Relaxed structures from a DFT study of B on C's site at the Si core of the basal 30° Shockley partial in SiC (P63mc)

They can include metastable forms and reference structures, such as a clean host or a free molecule. Learned potentials proposed many of the starting structures, and made any amorphous part.

The defect in the dipole's cell (BC447Si448, net moment 1 μB), relaxed in r2SCAN:
896
Lattice="19.1785 -20.1684 -0.681 18.2296 20.1684 0.7312 0 0 12.3107" pbc="T T T"
C 20.709 -0.311 0.016
Si 11.868 0.265 0.047
Si 17.146 0.312 0.035
Si 20.818 -2.199 0.136
C 15.396 -0.329 0.089
C 17.271 -17.955 0.187
Si 20.834 -17.332 0.191
C 20.887 -15.441 0.246
C 20.896 -5.353 0.242
Si 19.105 -4.728 0.23
C 19.052 -2.832 0.161
C 24.431 -2.802 0.187
Si 15.491 -2.217 0.195
Si 26.214 -2.16 0.211
C 15.554 -15.43 0.284
Si 19.113 -14.807 0.257
C 19.14 -12.912 0.289
C 24.5 -12.928 0.311
Si 15.586 -12.283 0.325
Si 20.925 -12.289 0.289
C 15.592 -10.399 0.325
C 20.931 -10.398 0.301
Si 17.369 -9.769 0.302
Si 22.713 -9.764 0.321
C 17.361 -7.877 0.284
C 22.705 -7.862 0.315
Si 15.582 -7.258 0.299
Si 20.918 -7.244 0.283
C 15.562 -5.373 0.273
C 26.275 -5.316 0.349
Si 13.781 -4.753 0.312
Si 24.472 -4.702 0.276
C 13.742 -2.861 0.277
Si 10.249 -2.317 0.337
C 13.807 -12.896 0.366
C 10.256 -10.387 0.43
C 26.286 -10.407 0.38
Si 12.036 -9.77 0.377
Si 28.07 -9.773 0.446
C 12.032 -7.889 0.357
Si 10.252 -7.282 0.419
Si 26.282 -7.222 0.384
C 10.248 -5.411 0.422
C 28.065 -7.863 0.469
Si 8.478 -4.783 0.495
Si 29.893 -4.719 0.524
C 8.486 -2.905 0.534
C 31.674 -5.36 0.588
C 29.938 -2.838 0.569
Si 4.996 -2.22 0.648
Si 8.666 0.248 0.59
C 3.218 -2.844 0.662
Si 31.745 -2.194 0.676
C 5.072 -0.327 0.745
C 31.908 -0.298 0.808
Si 3.324 0.313 0.773
Si 35.421 0.322 0.83
Si 30.182 0.362 0.869
C 3.425 2.203 0.87
Si 7.049 2.787 0.935
C 8.847 2.115 0.988
C 30.222 2.271 1.012
Si 33.742 2.848 0.957
C 7.089 4.684 0.993
Si 5.302 5.337 0.961
Si 7.111 7.858 1.037
Si 10.698 5.295 1.12
Si 32.021 5.383 1.069
C 10.69 7.21 1.121
Si 28.495 2.971 1.16
C 28.49 4.827 1.172
C 26.708 7.301 1.237
Si 12.472 7.851 1.203
Si 28.488 7.91 1.177
C 12.464 9.751 1.212
Si 24.925 10.402 1.23
C 24.927 12.283 1.224
Si 12.473 12.917 1.242
C 24.992 2.259 1.331
C 12.498 4.683 1.257
C 23.18 4.757 1.329
Si 16.077 5.35 1.328
Si 21.402 5.376 1.347
Si 26.71 5.425 1.25
C 16.053 7.246 1.283
C 21.383 7.267 1.312
Si 17.827 7.877 1.305
Si 23.152 7.9 1.287
C 17.817 9.766 1.291
C 23.148 9.779 1.267
Si 14.249 10.388 1.258
Si 19.596 10.401 1.292
C 14.254 12.287 1.277
C 19.602 12.294 1.298
Si 17.826 12.916 1.305
Si 23.157 12.911 1.269
C 17.851 14.806 1.335
C 23.172 14.793 1.299
Si 16.078 15.439 1.332
Si 21.408 15.432 1.334
C 14.341 2.19 1.424
C 19.706 2.217 1.434
Si 12.524 2.786 1.354
Si 17.918 2.838 1.431
Si 23.218 2.87 1.381
C 17.866 4.727 1.361
C 16.13 17.335 1.392
Si 17.92 17.965 1.411
C 23.342 -0.298 1.534
Si 19.807 0.321 1.54
Si 25.068 0.363 1.462
C 18.003 19.86 1.49
C 18.06 -0.321 1.578
Si 14.452 0.299 1.602
C 19.931 -17.958 1.716
Si 18.167 -17.327 1.735
C 16.394 -2.844 1.734
C 21.729 -2.822 1.698
Si 18.15 -2.209 1.688
Si 23.5 -2.184 1.693
C 12.663 -0.351 1.695
C 18.215 -15.437 1.791
Si 16.447 -14.802 1.822
Si 21.792 -14.815 1.794
C 21.818 -12.916 1.826
Si 18.252 -12.288 1.833
Si 23.605 -12.295 1.848
C 18.259 -10.399 1.839
Si 20.038 -9.767 1.837
C 14.694 -7.877 1.847
C 20.03 -7.871 1.824
Si 18.247 -7.251 1.816
C 18.225 -5.363 1.781
C 23.58 -5.337 1.818
Si 16.441 -4.737 1.794
Si 21.781 -4.719 1.776
C 27.171 -2.77 1.811
Si 12.828 -2.233 1.808
C 16.471 -12.909 1.854
Si 12.925 -12.269 1.916
C 12.927 -10.393 1.908
C 23.608 -10.398 1.866
Si 14.702 -9.767 1.867
Si 25.392 -9.764 1.91
C 25.386 -7.853 1.916
Si 12.913 -7.263 1.884
Si 23.597 -7.233 1.859
C 12.893 -5.377 1.868
Si 11.113 -4.756 1.944
Si 27.176 -4.68 1.898
Si 9.363 -9.77 1.977
C 9.361 -7.895 1.963
Si 7.588 -7.274 2.023
Si 28.963 -7.231 2.027
C 7.596 -5.399 2.045
C 28.97 -5.328 2.04
C 11.067 -2.83 1.951
Si 5.837 -4.748 2.104
Si 7.664 -2.258 2.116
Si 29.015 -2.217 2.094
Si 32.576 -4.723 2.151
C 5.875 -2.855 2.161
C 32.625 -2.824 2.217
Si 2.346 -2.208 2.212
C 7.826 -0.367 2.193
Si 34.425 -2.199 2.258
C 2.419 -0.313 2.289
Si 0.666 0.32 2.311
Si 6.024 0.287 2.274
B 29.224 -0.314 2.396
C 34.519 -0.304 2.358
Si 32.759 0.331 2.391
C 6.125 2.175 2.442
Si 4.343 2.82 2.426
Si 27.576 0.575 2.511
C 32.847 2.223 2.492
C 4.394 4.713 2.484
Si 9.781 2.727 2.618
Si 31.098 2.874 2.563
C 9.791 4.645 2.623
C 31.128 4.762 2.615
Si 8 5.308 2.556
C 8.007 7.22 2.581
Si 9.792 7.847 2.649
C 27.594 2.397 2.722
Si 29.373 5.426 2.7
C 29.377 7.302 2.707
C 9.786 9.751 2.675
Si 11.569 10.389 2.741
Si 25.832 2.941 2.842
C 25.819 4.807 2.808
Si 13.396 5.329 2.799
C 13.375 7.23 2.758
C 24.04 7.289 2.825
Si 15.154 7.865 2.809
Si 20.492 7.887 2.848
Si 25.816 7.909 2.782
C 15.144 9.758 2.804
C 20.485 9.772 2.83
C 25.814 9.781 2.761
Si 16.925 10.395 2.827
Si 22.261 10.405 2.811
C 11.568 12.295 2.766
C 16.931 12.292 2.839
C 22.266 12.293 2.811
Si 15.151 12.915 2.826
Si 20.494 12.916 2.838
C 11.607 2.136 2.896
C 22.354 2.232 2.94
C 15.192 4.713 2.868
C 20.526 4.738 2.898
Si 18.745 5.362 2.893
Si 24.048 5.407 2.852
C 18.72 7.256 2.851
C 15.175 14.808 2.855
C 20.515 14.803 2.867
Si 18.747 15.437 2.883
C 18.793 17.331 2.94
C 26.003 -0.248 3.023
C 17.039 2.207 2.979
Si 15.24 2.824 2.952
Si 20.575 2.849 2.959
C 15.405 -0.333 3.134
C 20.698 -0.311 3.099
Si 17.15 0.311 3.092
Si 22.442 0.336 3.056
C 19.049 -2.833 3.242
Si 20.813 -2.199 3.217
C 17.27 -17.954 3.264
Si 20.836 -17.332 3.267
C 20.888 -15.441 3.323
Si 19.114 -14.808 3.334
C 15.563 -5.373 3.347
C 20.895 -5.353 3.322
Si 19.103 -4.728 3.309
C 13.742 -2.865 3.334
C 24.441 -2.791 3.267
Si 15.492 -2.221 3.26
Si 26.231 -2.13 3.283
Si 11.793 0.256 3.296
C 15.553 -15.43 3.361
C 13.807 -12.896 3.444
C 19.141 -12.912 3.367
C 24.499 -12.925 3.388
Si 15.586 -12.283 3.401
Si 20.925 -12.289 3.366
C 15.593 -10.399 3.4
C 20.931 -10.398 3.378
Si 17.369 -9.769 3.379
Si 22.713 -9.765 3.399
C 12.032 -7.889 3.435
C 17.362 -7.877 3.361
C 22.704 -7.864 3.393
Si 15.582 -7.258 3.377
Si 20.917 -7.244 3.361
C 26.276 -5.312 3.435
Si 13.782 -4.755 3.385
Si 24.475 -4.694 3.356
C 10.256 -10.384 3.508
C 26.287 -10.407 3.459
Si 12.036 -9.77 3.453
Si 28.07 -9.772 3.524
C 28.065 -7.861 3.548
Si 10.252 -7.284 3.487
Si 26.282 -7.219 3.467
C 10.247 -5.413 3.492
Si 8.475 -4.789 3.584
Si 29.891 -4.707 3.616
C 8.474 -2.916 3.645
Si 10.229 -2.315 3.597
C 31.67 -5.356 3.666
C 3.219 -2.843 3.733
C 29.93 -2.816 3.678
Si 4.998 -2.22 3.717
Si 31.731 -2.182 3.759
C 5.082 -0.326 3.789
Si 3.328 0.312 3.83
Si 8.594 0.262 3.839
C 31.849 -0.283 3.923
Si 35.421 0.323 3.908
C 3.427 2.202 3.944
Si 30.086 0.407 4.017
Si 7.036 2.802 4.02
Si 33.74 2.85 4.034
Si 5.299 5.342 4.039
C 8.812 2.138 4.084
C 30.205 2.282 4.118
C 7.082 4.694 4.072
Si 32.021 5.383 4.148
Si 7.11 7.858 4.115
C 10.218 -0.505 4.16
Si 28.472 2.951 4.244
Si 10.7 5.296 4.194
C 10.69 7.21 4.197
C 12.503 4.688 4.329
C 28.483 4.819 4.253
Si 26.709 5.426 4.328
C 26.708 7.303 4.315
Si 12.473 7.851 4.281
Si 28.487 7.913 4.255
C 12.464 9.751 4.29
C 23.148 9.78 4.345
Si 14.248 10.389 4.336
Si 24.925 10.403 4.307
C 24.928 12.284 4.301
Si 12.471 12.92 4.319
Si 23.157 12.911 4.345
C 24.99 2.267 4.406
Si 12.537 2.796 4.425
C 17.864 4.726 4.439
C 23.179 4.758 4.407
Si 16.076 5.348 4.407
Si 21.402 5.377 4.425
C 16.052 7.245 4.361
C 21.382 7.268 4.39
Si 17.827 7.877 4.383
Si 23.152 7.902 4.366
C 17.817 9.766 4.369
Si 19.595 10.4 4.37
C 14.252 12.289 4.355
C 19.602 12.294 4.376
Si 17.826 12.916 4.383
C 17.851 14.806 4.413
C 23.173 14.794 4.372
Si 16.078 15.439 4.409
Si 21.408 15.433 4.409
Si 25.085 0.373 4.526
C 14.358 2.192 4.496
C 19.704 2.216 4.514
Si 17.915 2.836 4.51
Si 23.218 2.871 4.458
C 16.13 17.335 4.469
Si 17.919 17.965 4.488
C 23.347 -0.289 4.604
Si 19.796 0.321 4.621
C 18.002 19.86 4.568
C 18.041 -0.319 4.66
Si 14.538 0.298 4.665
C 19.934 -17.959 4.793
Si 18.168 -17.328 4.811
C 16.382 -2.841 4.813
C 21.73 -2.821 4.774
Si 18.143 -2.208 4.767
Si 23.5 -2.176 4.767
C 12.848 -0.365 4.752
C 18.216 -15.437 4.868
Si 16.447 -14.802 4.9
Si 21.789 -14.811 4.872
C 16.471 -12.908 4.932
C 21.816 -12.914 4.904
Si 18.252 -12.287 4.911
Si 23.605 -12.295 4.926
C 18.259 -10.399 4.917
C 23.608 -10.398 4.945
Si 14.707 -9.773 4.945
Si 20.038 -9.767 4.915
C 14.705 -7.89 4.925
C 20.028 -7.871 4.902
Si 18.245 -7.251 4.894
Si 23.596 -7.232 4.935
C 12.927 -5.416 4.945
C 18.221 -5.362 4.859
C 23.579 -5.337 4.894
Si 16.436 -4.736 4.872
Si 21.782 -4.717 4.853
C 27.194 -2.73 4.894
Si 12.873 -2.259 4.882
Si 12.925 -12.268 4.993
C 12.928 -10.391 4.986
Si 25.392 -9.763 4.989
C 9.364 -7.887 5.042
C 25.385 -7.852 4.995
Si 12.93 -7.283 4.962
Si 11.153 -4.835 5.018
Si 27.187 -4.66 4.977
C 11.167 -3.006 5.02
Si 9.365 -9.767 5.056
Si 7.587 -7.275 5.102
Si 28.962 -7.229 5.105
C 7.589 -5.403 5.125
C 28.969 -5.327 5.121
Si 5.827 -4.754 5.182
Si 32.579 -4.721 5.226
C 5.842 -2.868 5.24
Si 7.601 -2.25 5.197
Si 29.023 -2.139 5.201
C 32.631 -2.824 5.288
Si 2.353 -2.208 5.289
Si 34.428 -2.199 5.332
C 7.614 -0.357 5.293
C 2.437 -0.312 5.365
C 34.525 -0.303 5.432
Si 0.674 0.318 5.387
Si 5.928 0.303 5.365
C 29.163 -0.251 5.529
Si 32.77 0.336 5.461
C 6.101 2.189 5.522
Si 4.333 2.832 5.506
C 32.848 2.227 5.569
Si 31.1 2.883 5.646
C 4.388 4.721 5.562
Si 8.002 5.309 5.633
Si 9.799 2.74 5.686
C 9.797 4.652 5.7
C 31.13 4.767 5.697
C 8.008 7.22 5.659
Si 9.793 7.847 5.727
C 27.589 2.379 5.789
Si 29.373 5.431 5.772
C 13.374 7.228 5.837
C 29.377 7.305 5.783
C 9.787 9.752 5.753
C 25.815 9.783 5.839
Si 11.569 10.391 5.819
C 11.568 12.298 5.844
C 10.244 -0.514 5.898
Si 25.835 2.934 5.913
C 15.19 4.713 5.949
C 25.82 4.803 5.886
Si 13.393 5.325 5.88
Si 24.049 5.405 5.93
C 18.721 7.256 5.929
C 24.041 7.288 5.903
Si 15.153 7.865 5.887
Si 20.493 7.887 5.926
Si 25.816 7.91 5.859
C 15.143 9.758 5.882
C 20.485 9.772 5.908
Si 16.924 10.395 5.905
Si 22.261 10.406 5.889
C 16.93 12.291 5.917
C 22.267 12.294 5.889
Si 15.151 12.916 5.903
Si 20.494 12.917 5.915
C 15.176 14.808 5.933
C 20.516 14.804 5.945
C 11.638 2.154 5.955
C 22.358 2.231 6.019
Si 15.236 2.823 6.033
Si 20.577 2.849 6.038
C 20.528 4.737 5.976
Si 18.746 5.362 5.97
Si 18.748 15.438 5.961
C 18.796 17.332 6.017
C 25.945 -0.282 6.061
Si 22.451 0.336 6.129
Si 27.589 0.557 6.147
C 17.036 2.207 6.062
C 15.396 -0.329 6.245
C 20.704 -0.311 6.175
Si 11.868 0.265 6.203
Si 17.147 0.312 6.191
C 17.271 -17.954 6.341
Si 20.835 -17.332 6.346
C 19.05 -2.833 6.317
C 24.43 -2.8 6.343
Si 20.815 -2.2 6.293
C 15.554 -15.429 6.439
C 20.887 -15.441 6.401
Si 19.114 -14.807 6.412
C 19.141 -12.911 6.444
Si 20.925 -12.289 6.445
C 17.361 -7.876 6.44
Si 20.917 -7.244 6.439
C 15.562 -5.373 6.428
C 20.895 -5.353 6.399
Si 19.104 -4.728 6.386
Si 24.472 -4.697 6.433
C 13.742 -2.861 6.432
Si 15.491 -2.217 6.351
Si 26.207 -2.138 6.353
C 13.807 -12.895 6.523
C 24.501 -12.928 6.466
Si 15.586 -12.283 6.481
C 15.593 -10.399 6.481
C 20.931 -10.397 6.456
C 26.287 -10.406 6.536
Si 12.036 -9.77 6.533
Si 17.369 -9.769 6.457
Si 22.713 -9.763 6.477
C 12.032 -7.888 6.513
C 22.704 -7.862 6.471
Si 15.582 -7.258 6.455
Si 26.283 -7.214 6.543
C 26.278 -5.301 6.51
Si 13.781 -4.753 6.468
Si 10.249 -2.316 6.492
C 10.256 -10.387 6.586
Si 28.07 -9.771 6.602
C 28.064 -7.859 6.626
Si 10.252 -7.282 6.574
C 10.248 -5.411 6.577
C 31.67 -5.35 6.743
Si 8.478 -4.783 6.651
Si 29.892 -4.698 6.687
C 8.486 -2.905 6.689
C 29.936 -2.799 6.742
Si 8.666 0.248 6.745
C 3.218 -2.844 6.817
Si 4.997 -2.22 6.803
Si 31.751 -2.19 6.832
C 5.073 -0.327 6.9
Si 3.324 0.313 6.928
C 31.883 -0.294 6.983
Si 35.421 0.323 6.984
C 3.425 2.203 7.025
Si 30.147 0.349 7.062
C 8.847 2.115 7.143
Si 7.05 2.787 7.091
Si 33.741 2.85 7.112
C 7.089 4.684 7.148
Si 5.303 5.337 7.116
C 30.205 2.25 7.182
Si 32.021 5.385 7.228
Si 7.111 7.858 7.193
Si 28.483 2.975 7.307
C 28.491 4.831 7.326
Si 10.698 5.296 7.275
C 10.69 7.21 7.276
Si 28.488 7.909 7.333
C 12.498 4.683 7.413
Si 26.711 5.424 7.404
C 16.053 7.246 7.438
C 26.708 7.301 7.392
Si 12.472 7.852 7.359
Si 23.153 7.899 7.444
C 12.464 9.752 7.367
C 17.817 9.766 7.447
C 23.149 9.778 7.423
Si 14.248 10.39 7.414
Si 19.596 10.4 7.448
Si 24.925 10.402 7.386
C 14.252 12.291 7.432
C 24.927 12.283 7.38
Si 12.47 12.923 7.397
Si 23.157 12.911 7.425
C 25 2.254 7.485
Si 12.524 2.786 7.509
Si 23.224 2.867 7.538
C 17.866 4.727 7.517
C 23.183 4.755 7.485
Si 16.077 5.35 7.484
Si 21.404 5.374 7.503
C 21.384 7.266 7.468
Si 17.828 7.877 7.46
C 19.602 12.294 7.454
Si 17.826 12.916 7.46
C 17.851 14.806 7.49
C 23.172 14.793 7.455
Si 16.078 15.439 7.487
Si 21.408 15.432 7.489
C 16.13 17.335 7.545
Si 25.076 0.354 7.61
C 14.341 2.19 7.58
C 19.707 2.217 7.591
Si 17.918 2.838 7.587
Si 17.92 17.965 7.565
C 18.002 19.86 7.644
C 18.061 -0.32 7.736
C 23.345 -0.297 7.694
Si 19.808 0.322 7.699
Si 18.15 -2.209 7.845
Si 23.501 -2.183 7.849
Si 14.453 0.299 7.758
C 19.932 -17.958 7.87
Si 18.168 -17.326 7.889
C 18.217 -15.437 7.945
Si 21.792 -14.815 7.949
C 18.225 -5.363 7.937
Si 16.441 -4.737 7.949
Si 21.781 -4.718 7.931
C 16.394 -2.844 7.89
C 21.729 -2.822 7.853
C 12.663 -0.351 7.851
Si 16.449 -14.801 7.977
C 16.472 -12.909 8.009
C 21.818 -12.916 7.981
Si 18.252 -12.287 7.988
Si 23.606 -12.295 8.003
C 18.26 -10.399 7.994
C 23.609 -10.398 8.021
Si 14.702 -9.767 8.023
Si 20.038 -9.767 7.992
C 14.694 -7.877 8.003
C 20.029 -7.871 7.979
Si 12.912 -7.263 8.04
Si 18.247 -7.251 7.972
Si 23.596 -7.232 8.014
C 12.893 -5.377 8.023
C 23.58 -5.336 7.973
C 27.205 -2.721 7.969
Si 12.828 -2.232 7.964
Si 12.924 -12.269 8.072
C 12.927 -10.393 8.063
Si 9.363 -9.771 8.133
Si 25.393 -9.762 8.065
C 9.361 -7.896 8.119
C 25.386 -7.85 8.071
Si 11.113 -4.756 8.1
Si 27.19 -4.656 8.054
C 11.067 -2.83 8.106
Si 7.588 -7.274 8.178
Si 28.964 -7.227 8.181
C 7.596 -5.399 8.2
C 28.973 -5.32 8.196
Si 5.837 -4.748 8.259
Si 32.579 -4.722 8.306
C 5.875 -2.855 8.316
Si 7.664 -2.258 8.271
Si 29.053 -2.159 8.284
C 7.826 -0.367 8.348
C 32.632 -2.825 8.37
Si 2.346 -2.208 8.366
Si 34.431 -2.2 8.412
C 2.42 -0.313 8.444
Si 6.024 0.287 8.429
C 34.525 -0.304 8.512
Si 0.668 0.32 8.464
Si 32.768 0.331 8.546
Si 27.641 0.55 8.513
C 29.28 -0.291 8.598
C 6.125 2.175 8.597
C 32.849 2.223 8.646
Si 4.343 2.82 8.581
C 4.394 4.713 8.639
Si 31.098 2.868 8.72
Si 8 5.308 8.712
C 8.008 7.219 8.737
Si 9.781 2.727 8.773
C 9.791 4.645 8.778
C 31.128 4.757 8.771
Si 9.792 7.847 8.804
C 9.787 9.752 8.83
C 27.624 2.369 8.874
Si 29.372 5.42 8.857
C 13.375 7.23 8.913
C 29.377 7.298 8.865
Si 25.818 7.906 8.938
C 25.815 9.779 8.917
Si 11.569 10.391 8.896
C 11.568 12.299 8.921
Si 25.856 2.92 8.992
C 15.191 4.713 9.023
C 25.829 4.792 8.962
Si 13.395 5.329 8.954
Si 18.746 5.362 9.048
Si 24.056 5.399 9.007
C 18.721 7.256 9.006
C 24.044 7.283 8.98
Si 15.154 7.866 8.965
Si 20.493 7.886 9.004
C 15.143 9.759 8.959
C 20.485 9.771 8.986
Si 16.925 10.395 8.983
Si 22.261 10.404 8.967
C 16.931 12.292 8.995
C 22.266 12.292 8.967
Si 15.151 12.916 8.981
Si 20.494 12.916 8.993
C 15.177 14.808 9.01
C 20.515 14.803 9.022
Si 18.747 15.437 9.038
C 11.607 2.136 9.051
C 17.038 2.207 9.135
C 22.361 2.23 9.097
Si 15.239 2.824 9.107
Si 20.579 2.848 9.116
C 20.529 4.737 9.054
C 18.793 17.331 9.094
C 26.063 -0.248 9.166
Si 17.15 0.311 9.248
Si 22.456 0.336 9.216
C 15.404 -0.333 9.29
C 20.707 -0.31 9.258
C 17.273 -17.954 9.418
Si 20.836 -17.332 9.422
C 19.051 -2.832 9.397
C 24.448 -2.789 9.419
Si 15.492 -2.221 9.416
Si 20.816 -2.199 9.373
Si 26.238 -2.124 9.439
C 15.556 -15.429 9.515
C 20.888 -15.442 9.478
Si 19.114 -14.808 9.489
C 19.141 -12.912 9.522
C 24.499 -12.925 9.544
Si 20.925 -12.289 9.522
C 20.931 -10.398 9.534
Si 17.369 -9.769 9.534
C 17.362 -7.877 9.516
C 22.704 -7.863 9.548
Si 15.582 -7.258 9.532
Si 20.917 -7.244 9.517
C 15.562 -5.373 9.503
C 20.895 -5.353 9.477
Si 13.782 -4.756 9.54
Si 19.104 -4.727 9.465
Si 24.478 -4.692 9.509
C 13.742 -2.865 9.489
Si 11.792 0.256 9.451
C 13.808 -12.895 9.597
Si 15.587 -12.283 9.556
C 15.593 -10.399 9.555
C 26.287 -10.407 9.613
Si 12.036 -9.77 9.609
Si 22.713 -9.764 9.554
C 12.032 -7.889 9.59
Si 10.252 -7.284 9.642
Si 26.284 -7.216 9.618
C 10.247 -5.413 9.648
C 26.281 -5.303 9.584
C 10.256 -10.387 9.664
Si 28.069 -9.772 9.678
C 28.065 -7.862 9.701
Si 8.475 -4.789 9.74
C 31.671 -5.353 9.821
Si 29.892 -4.705 9.769
C 8.473 -2.916 9.8
C 29.936 -2.808 9.83
Si 10.228 -2.315 9.753
C 3.219 -2.843 9.889
Si 4.998 -2.22 9.872
Si 31.75 -2.189 9.918
C 5.082 -0.326 9.944
Si 3.328 0.312 9.985
Si 8.593 0.262 9.994
C 31.869 -0.293 10.073
Si 35.429 0.323 10.061
Si 30.115 0.355 10.139
C 3.427 2.202 10.099
C 8.812 2.138 10.239
Si 7.035 2.802 10.175
Si 33.745 2.851 10.188
C 7.082 4.694 10.227
Si 5.299 5.342 10.195
C 10.218 -0.505 10.315
C 30.214 2.244 10.262
Si 10.7 5.296 10.35
Si 32.023 5.385 10.301
Si 7.11 7.858 10.27
Si 28.486 2.924 10.396
C 28.487 4.8 10.411
C 10.69 7.21 10.352
Si 12.473 7.851 10.436
Si 28.487 7.91 10.411
C 12.464 9.751 10.445
C 12.503 4.688 10.484
Si 26.714 5.415 10.483
C 16.052 7.245 10.516
C 21.385 7.266 10.545
C 26.71 7.295 10.47
Si 17.827 7.876 10.538
Si 23.154 7.898 10.521
C 17.817 9.765 10.524
C 23.149 9.778 10.501
Si 14.248 10.389 10.491
Si 19.596 10.4 10.525
Si 24.926 10.402 10.462
C 14.252 12.29 10.51
C 19.602 12.293 10.531
C 24.928 12.284 10.456
Si 12.471 12.921 10.475
Si 17.826 12.916 10.538
Si 23.157 12.911 10.501
C 23.173 14.794 10.527
C 25.007 2.262 10.562
Si 12.537 2.796 10.581
Si 23.228 2.867 10.614
C 17.865 4.725 10.594
C 23.185 4.754 10.562
Si 16.076 5.348 10.562
Si 21.406 5.374 10.58
C 17.852 14.805 10.568
Si 16.08 15.438 10.565
Si 21.408 15.433 10.565
C 16.132 17.334 10.624
Si 17.922 17.964 10.643
Si 25.135 0.373 10.678
C 14.358 2.192 10.651
C 19.704 2.216 10.668
Si 17.916 2.836 10.665
C 18.007 19.86 10.722
C 18.043 -0.319 10.815
C 23.382 -0.289 10.762
Si 14.537 0.298 10.82
Si 19.799 0.321 10.776
C 19.934 -17.959 10.948
C 21.736 -2.819 10.928
Si 18.143 -2.208 10.922
Si 23.509 -2.177 10.922
C 12.848 -0.365 10.907
Si 18.168 -17.328 10.967
C 18.216 -15.438 11.023
Si 21.789 -14.811 11.028
Si 18.245 -7.251 11.05
C 18.222 -5.362 11.015
C 23.581 -5.337 11.047
Si 16.436 -4.736 11.028
Si 21.784 -4.717 11.007
C 16.383 -2.841 10.968
Si 12.873 -2.259 11.037
Si 16.448 -14.802 11.055
C 16.471 -12.908 11.087
C 21.816 -12.914 11.059
Si 12.925 -12.27 11.148
Si 18.252 -12.288 11.066
Si 23.605 -12.295 11.081
C 12.928 -10.392 11.141
C 18.259 -10.399 11.072
C 23.608 -10.398 11.1
Si 14.707 -9.773 11.1
Si 20.038 -9.767 11.07
Si 25.392 -9.764 11.142
C 14.705 -7.89 11.08
C 20.029 -7.871 11.057
C 25.386 -7.854 11.146
Si 12.929 -7.283 11.117
Si 23.597 -7.233 11.089
C 12.927 -5.416 11.101
Si 27.187 -4.668 11.133
C 27.196 -2.737 11.053
Si 9.365 -9.767 11.211
C 9.364 -7.888 11.197
Si 11.153 -4.835 11.174
C 11.167 -3.006 11.175
Si 7.587 -7.276 11.257
Si 28.962 -7.234 11.258
C 7.589 -5.403 11.28
C 28.969 -5.335 11.27
Si 5.827 -4.754 11.337
Si 32.581 -4.726 11.383
C 5.842 -2.868 11.396
C 32.636 -2.83 11.447
Si 7.601 -2.25 11.353
Si 2.353 -2.208 11.445
Si 29.029 -2.159 11.36
C 7.614 -0.357 11.449
Si 34.433 -2.2 11.489
C 2.438 -0.313 11.521
Si 0.675 0.318 11.543
Si 5.928 0.303 11.521
C 29.178 -0.267 11.629
C 34.538 -0.305 11.582
Si 32.789 0.333 11.608
C 6.1 2.188 11.677
C 32.856 2.226 11.721
Si 4.333 2.832 11.661
C 4.387 4.72 11.717
Si 9.799 2.74 11.841
Si 31.109 2.88 11.789
C 31.133 4.766 11.843
Si 8.002 5.309 11.788
C 8.008 7.22 11.814
C 9.797 4.652 11.855
Si 29.375 5.424 11.926
C 29.378 7.3 11.938
Si 9.793 7.846 11.882
C 9.786 9.751 11.907
C 27.602 2.351 11.961
C 25.827 4.794 12.043
Si 13.393 5.325 12.035
C 13.374 7.228 11.992
Si 15.153 7.865 12.042
Si 25.818 7.907 12.014
C 15.143 9.757 12.037
C 25.816 9.782 11.994
Si 11.569 10.389 11.974
Si 22.261 10.405 12.043
C 11.568 12.295 11.998
C 22.267 12.294 12.044
C 10.244 -0.514 12.053
C 11.638 2.154 12.111
Si 25.842 2.924 12.076
C 15.19 4.713 12.104
C 20.529 4.737 12.13
Si 18.746 5.362 12.125
Si 24.053 5.401 12.085
C 18.721 7.256 12.084
C 24.043 7.285 12.059
Si 20.493 7.886 12.081
C 20.485 9.772 12.063
Si 16.925 10.394 12.06
C 16.931 12.291 12.072
Si 15.152 12.914 12.059
Si 20.494 12.917 12.07
C 15.178 14.806 12.088
C 20.517 14.804 12.1
Si 18.748 15.438 12.116
C 17.036 2.207 12.216
C 22.36 2.231 12.171
Si 15.236 2.823 12.188
Si 20.578 2.848 12.191
C 18.797 17.332 12.173
C 25.99 -0.284 12.256
Si 22.459 0.336 12.28
Si 27.641 0.534 12.28
